Relaxed structures from a DFT study of C2H6 adsorbed on hydroxylated hexagonal La2O3(0001), with 10.0 OH per nm²

They can include metastable forms and reference structures, such as a clean host or a free molecule. Learned potentials proposed many of the starting structures, and made any amorphous part.

A slab (C2H18La36O60), relaxed in r2SCAN+rVV10 with the first 45 atoms held:
116
Lattice="11.7859 0 0 -5.893 10.2069 0 0 0 33" pbc="T T F"
O 1.963 1.134 5
O 5.891 1.134 5
O 9.82 1.134 5
O -0.001 4.536 5
O 3.927 4.536 5
O 7.856 4.536 5
O -1.966 7.938 5
O 1.963 7.938 5
O 5.891 7.938 5
La -0.001 2.267 5.603
La 3.928 2.267 5.603
La 7.856 2.267 5.603
La -1.965 5.67 5.603
La 1.963 5.67 5.603
La 5.892 5.67 5.603
La -3.93 9.072 5.603
La -0.001 9.072 5.603
La 3.928 9.072 5.603
O 3.926 0 7.106
O 7.855 0 7.106
O 11.784 0 7.106
O 1.962 3.402 7.106
O 5.891 3.402 7.106
O 9.82 3.402 7.106
O -0.002 6.805 7.106
O 3.926 6.805 7.106
O 7.855 6.805 7.106
La 1.96 1.131 8.585
La 5.888 1.131 8.585
La 9.817 1.131 8.585
La -0.005 4.533 8.585
La 3.924 4.533 8.585
La 7.853 4.533 8.585
La -1.969 7.936 8.585
La 1.96 7.936 8.585
La 5.888 7.936 8.585
O -0.004 2.265 9.241
O 3.924 2.265 9.241
O 7.853 2.265 9.241
O -1.968 5.668 9.241
O 1.96 5.668 9.241
O 5.889 5.668 9.241
O -3.933 9.07 9.241
O -0.004 9.07 9.241
O 3.924 9.07 9.241
O 5.878 1.049 11.012
O 1.89 1.156 11.04
O 9.891 1.181 11.044
O 5.885 7.934 10.963
O 3.971 4.57 11.107
O 7.778 4.574 11.079
O -1.911 7.877 11.117
O 1.945 7.907 11.132
O 0 4.561 11.256
La 3.903 2.214 11.678
La 7.851 2.222 11.684
La -2.065 5.631 11.748
La 5.886 5.782 11.736
La -3.956 9.068 11.743
La 0 9.074 11.66
La 3.988 9.115 11.745
La 0 2.251 11.797
La 2.042 5.644 11.754
O 5.841 2.783 13.205
O 6.062 9.865 13.25
O 2.468 3.176 13.325
O 9.178 3.271 13.337
O -4.042 7.117 13.301
O 4.048 7.307 13.324
O 3.637 0.122 13.399
O 8.146 0.255 13.391
H 5.873 3.652 13.68
O 0.053 8.669 13.995
O 1.749 5.798 14.146
O -1.651 5.86 14.12
O 5.833 5.189 14.247
O -0.115 2.354 14.342
La 1.905 1.256 14.677
La 5.901 7.825 14.744
La 5.891 0.778 14.757
La 8.066 4.743 14.799
La 9.606 1.429 14.87
La 3.68 4.559 14.879
La -1.979 8.012 14.929
La 2.116 7.996 14.895
La 0.004 4.621 15.157
O 4.119 2.209 15.69
O 7.387 2.523 15.706
O 4.366 9.463 15.785
O -4.065 9.389 15.898
O 3.893 6.623 16.221
O 7.925 6.664 16.327
O 0.072 6.878 16.28
O -1.918 3.642 16.388
O 1.853 3.552 16.425
O 1.696 9.938 16.382
H 3.926 2.247 16.631
H 7.487 2.268 16.629
H 3.872 9.387 16.611
O -1.104 9.66 16.568
H -4.069 8.875 16.711
H 0.972 9.791 17.007
H -1.863 10.088 16.975
H 5.815 4.311 17.066
H -0.026 7.345 17.115
H 3.915 6.69 17.178
H 9.624 3.641 17.317
H 7.963 6.526 17.277
H 1.835 3.497 17.384
H 4.316 4.208 18
C 5.408 4.205 18.075
H 5.659 2.043 18.156
H 5.693 5.097 18.638
C 5.918 2.933 18.737
H 7.006 2.948 18.84
H 5.502 2.806 19.739

A slab (C2H18La36O60), relaxed in r2SCAN+rVV10 with the first 45 atoms held:
116
Lattice="11.7859 0 0 -5.893 10.2069 0 0 0 33" pbc="T T F"
O 1.963 1.134 5
O 5.891 1.134 5
O 9.82 1.134 5
O -0.001 4.536 5
O 3.927 4.536 5
O 7.856 4.536 5
O -1.966 7.938 5
O 1.963 7.938 5
O 5.891 7.938 5
La -0.001 2.267 5.603
La 3.928 2.267 5.603
La 7.856 2.267 5.603
La -1.965 5.67 5.603
La 1.963 5.67 5.603
La 5.892 5.67 5.603
La -3.93 9.072 5.603
La -0.001 9.072 5.603
La 3.928 9.072 5.603
O 3.926 0 7.106
O 7.855 0 7.106
O 11.784 0 7.106
O 1.962 3.402 7.106
O 5.891 3.402 7.106
O 9.82 3.402 7.106
O -0.002 6.805 7.106
O 3.926 6.805 7.106
O 7.855 6.805 7.106
La 1.96 1.131 8.585
La 5.888 1.131 8.585
La 9.817 1.131 8.585
La -0.005 4.533 8.585
La 3.924 4.533 8.585
La 7.853 4.533 8.585
La -1.969 7.936 8.585
La 1.96 7.936 8.585
La 5.888 7.936 8.585
O -0.004 2.265 9.241
O 3.924 2.265 9.241
O 7.853 2.265 9.241
O -1.968 5.668 9.241
O 1.96 5.668 9.241
O 5.889 5.668 9.241
O -3.933 9.07 9.241
O -0.004 9.07 9.241
O 3.924 9.07 9.241
O 5.878 1.051 11.012
O 1.89 1.156 11.037
O 9.891 1.182 11.045
O 5.885 7.934 10.961
O 3.97 4.566 11.111
O 7.779 4.572 11.08
O -1.912 7.88 11.12
O 1.943 7.909 11.128
O -0.001 4.558 11.26
La 3.902 2.21 11.68
La 7.852 2.221 11.688
La -2.065 5.632 11.748
La 2.042 5.648 11.748
La 5.885 5.781 11.734
La -3.961 9.073 11.745
La 0.001 9.075 11.659
La 3.99 9.116 11.747
La 0.003 2.245 11.805
O 5.84 2.78 13.213
O 6.041 9.865 13.236
O 2.466 3.163 13.329
O 9.176 3.263 13.349
O -4.042 7.129 13.301
O 4.045 7.286 13.31
O 3.629 0.131 13.413
O 8.144 0.263 13.4
H 5.878 3.652 13.681
O 0.05 8.677 13.991
O 1.741 5.798 14.133
O -1.658 5.861 14.115
O 5.842 5.193 14.237
O -0.11 2.347 14.356
La 1.915 1.27 14.71
La 5.895 7.815 14.734
La 5.893 0.782 14.769
La 8.064 4.74 14.811
La 9.611 1.43 14.875
La 3.68 4.564 14.856
La -1.988 8.019 14.911
La 2.108 7.993 14.894
La 0 4.63 15.152
O 4.142 2.239 15.717
O 7.39 2.521 15.737
O 4.319 9.422 15.75
O -4.094 9.377 15.89
O 3.897 6.591 16.23
O -3.852 6.678 16.33
O 0.08 6.884 16.27
O 1.847 3.566 16.4
O -1.925 3.676 16.383
O 1.676 9.919 16.397
H 3.851 9.355 16.591
O -1.13 9.658 16.559
H 4.004 2.24 16.669
H 7.486 2.268 16.662
H -4.06 8.813 16.671
H 0.943 9.768 17.011
H -1.882 10.072 16.992
H -0.031 7.346 17.106
H 3.882 6.692 17.185
H 9.628 3.599 17.311
H 8.003 6.515 17.275
H -0.137 2.045 17.43
H 1.913 3.497 17.355
H 0.016 0.295 17.592
H 9.393 0.966 18.007
C -0.221 1.212 18.135
C 10.174 1.152 18.753
H 0.544 1.357 18.902
H 9.924 2.083 19.269
H 10.097 0.347 19.487

A slab (C2H18La36O60), relaxed in r2SCAN+rVV10 with the first 45 atoms held:
116
Lattice="11.7859 0 0 -5.893 10.2069 0 0 0 33" pbc="T T F"
O 1.963 1.134 5
O 5.891 1.134 5
O 9.82 1.134 5
O -0.001 4.536 5
O 3.927 4.536 5
O 7.856 4.536 5
O -1.966 7.938 5
O 1.963 7.938 5
O 5.891 7.938 5
La -0.001 2.267 5.603
La 3.928 2.267 5.603
La 7.856 2.267 5.603
La -1.965 5.67 5.603
La 1.963 5.67 5.603
La 5.892 5.67 5.603
La -3.93 9.072 5.603
La -0.001 9.072 5.603
La 3.928 9.072 5.603
O 3.926 0 7.106
O 7.855 0 7.106
O 11.784 0 7.106
O 1.962 3.402 7.106
O 5.891 3.402 7.106
O 9.82 3.402 7.106
O -0.002 6.805 7.106
O 3.926 6.805 7.106
O 7.855 6.805 7.106
La 1.96 1.131 8.585
La 5.888 1.131 8.585
La 9.817 1.131 8.585
La -0.005 4.533 8.585
La 3.924 4.533 8.585
La 7.853 4.533 8.585
La -1.969 7.936 8.585
La 1.96 7.936 8.585
La 5.888 7.936 8.585
O -0.004 2.265 9.241
O 3.924 2.265 9.241
O 7.853 2.265 9.241
O -1.968 5.668 9.241
O 1.96 5.668 9.241
O 5.889 5.668 9.241
O -3.933 9.07 9.241
O -0.004 9.07 9.241
O 3.924 9.07 9.241
O 5.881 1.048 11.012
O 1.891 1.157 11.038
O 9.89 1.18 11.046
O 5.885 7.933 10.963
O 3.974 4.571 11.107
O 7.781 4.575 11.078
O -1.916 7.879 11.121
O 1.942 7.905 11.128
O -0.005 4.563 11.255
La 3.906 2.213 11.675
La 7.852 2.224 11.684
La 2.041 5.644 11.748
La 5.888 5.782 11.739
La -3.963 9.073 11.746
La 0 9.072 11.659
La 3.987 9.111 11.746
La 0.002 2.251 11.794
La -2.068 5.632 11.756
O 5.846 2.785 13.202
O 6.023 9.866 13.245
O 2.475 3.182 13.316
O 9.175 3.27 13.344
O -4.046 7.142 13.306
O 4.048 7.279 13.319
O 3.632 0.136 13.405
O 8.145 0.242 13.39
H 5.882 3.65 13.683
O 0.042 8.666 13.993
O 1.73 5.803 14.135
O -1.671 5.854 14.134
O -0.098 2.361 14.332
O 5.851 5.189 14.256
La 1.928 1.285 14.696
La 5.896 7.829 14.745
La 5.895 0.775 14.752
La 9.633 1.415 14.844
La 3.678 4.58 14.848
La 8.065 4.724 14.835
La -1.997 8.017 14.924
La 2.103 7.994 14.896
La -0.002 4.627 15.162
O 4.156 2.253 15.685
O 7.42 2.48 15.704
O 4.331 9.442 15.791
O -4.091 9.407 15.894
O 3.887 6.598 16.232
O -3.855 6.691 16.32
O 0.07 6.882 16.281
O 1.85 3.545 16.397
O -1.907 3.624 16.399
O 1.663 9.905 16.402
H 7.529 2.21 16.623
H 4.022 2.256 16.637
H 3.826 9.389 16.613
O -1.132 9.676 16.558
H -4.078 8.888 16.703
H 0.919 9.751 17.002
H -1.885 10.095 16.986
H 5.884 4.558 17.085
H -0.029 7.339 17.121
H 3.887 6.704 17.187
H 9.675 3.584 17.336
H 7.94 6.543 17.269
H 1.919 3.49 17.353
C 6.143 4.404 18.136
H 5.674 2.281 18.189
H 7.228 4.277 18.187
C 5.422 3.2 18.724
H 4.337 3.329 18.673
H 5.893 5.324 18.669
H 5.68 3.052 19.774

A slab (C2H18La36O60), relaxed in r2SCAN+rVV10 with the first 45 atoms held:
116
Lattice="11.7859 0 0 -5.893 10.2069 0 0 0 33" pbc="T T F"
O 1.963 1.134 5
O 5.891 1.134 5
O 9.82 1.134 5
O -0.001 4.536 5
O 3.927 4.536 5
O 7.856 4.536 5
O -1.966 7.938 5
O 1.963 7.938 5
O 5.891 7.938 5
La -0.001 2.267 5.603
La 3.928 2.267 5.603
La 7.856 2.267 5.603
La -1.965 5.67 5.603
La 1.963 5.67 5.603
La 5.892 5.67 5.603
La -3.93 9.072 5.603
La -0.001 9.072 5.603
La 3.928 9.072 5.603
O 3.926 0 7.106
O 7.855 0 7.106
O 11.784 0 7.106
O 1.962 3.402 7.106
O 5.891 3.402 7.106
O 9.82 3.402 7.106
O -0.002 6.805 7.106
O 3.926 6.805 7.106
O 7.855 6.805 7.106
La 1.96 1.131 8.585
La 5.888 1.131 8.585
La 9.817 1.131 8.585
La -0.005 4.533 8.585
La 3.924 4.533 8.585
La 7.853 4.533 8.585
La -1.969 7.936 8.585
La 1.96 7.936 8.585
La 5.888 7.936 8.585
O -0.004 2.265 9.241
O 3.924 2.265 9.241
O 7.853 2.265 9.241
O -1.968 5.668 9.241
O 1.96 5.668 9.241
O 5.889 5.668 9.241
O -3.933 9.07 9.241
O -0.004 9.07 9.241
O 3.924 9.07 9.241
O 5.88 1.05 11.012
O 1.89 1.158 11.038
O 9.89 1.181 11.044
O 5.886 7.934 10.961
O 3.972 4.567 11.109
O 7.781 4.572 11.082
O -1.915 7.882 11.122
O 1.941 7.907 11.128
O -0.003 4.558 11.259
La 3.904 2.211 11.679
La 7.853 2.221 11.686
La -2.065 5.633 11.75
La 2.042 5.646 11.746
La 5.886 5.782 11.733
La -3.965 9.076 11.747
La 0.001 9.074 11.658
La 3.989 9.114 11.747
La 0 2.245 11.804
O 5.845 2.779 13.212
O 6.021 9.868 13.233
O 2.476 3.168 13.329
O 9.183 3.258 13.348
O -4.044 7.139 13.304
O 4.042 7.278 13.31
O 3.628 0.143 13.417
O 8.143 0.253 13.398
H 5.879 3.652 13.679
O 0.042 8.677 13.993
O 1.732 5.803 14.129
O -1.667 5.858 14.121
O 5.849 5.193 14.237
O -0.099 2.35 14.355
La 1.928 1.287 14.717
La 5.893 7.815 14.737
La 5.894 0.78 14.765
La 8.064 4.728 14.816
La 9.624 1.422 14.864
La 3.681 4.578 14.851
La -1.998 8.017 14.916
La 2.103 7.994 14.889
La -0.002 4.632 15.158
O 4.152 2.252 15.724
O 7.399 2.508 15.735
O 4.317 9.424 15.77
O -4.103 9.37 15.868
O 3.898 6.594 16.228
O 7.934 6.661 16.329
O 0.071 6.887 16.271
O -1.912 3.644 16.391
O 1.851 3.598 16.393
O 1.675 9.914 16.4
H 3.812 9.382 16.592
O -1.134 9.662 16.563
H 4.072 2.246 16.683
H 7.509 2.231 16.651
H -4.071 8.872 16.691
H 0.94 9.76 17.01
H -1.867 10.079 17.024
H -0.033 7.351 17.107
H 3.88 6.713 17.181
H 1.985 3.496 17.338
H 9.633 3.612 17.32
H 7.99 6.531 17.279
H -0.045 0.341 17.462
H -0.052 2.099 17.619
H 2.279 1.176 17.969
C 0.116 1.165 18.162
C 1.518 1.116 18.753
H 11.141 1.093 18.943
H 1.695 0.185 19.297
H 1.696 1.94 19.448
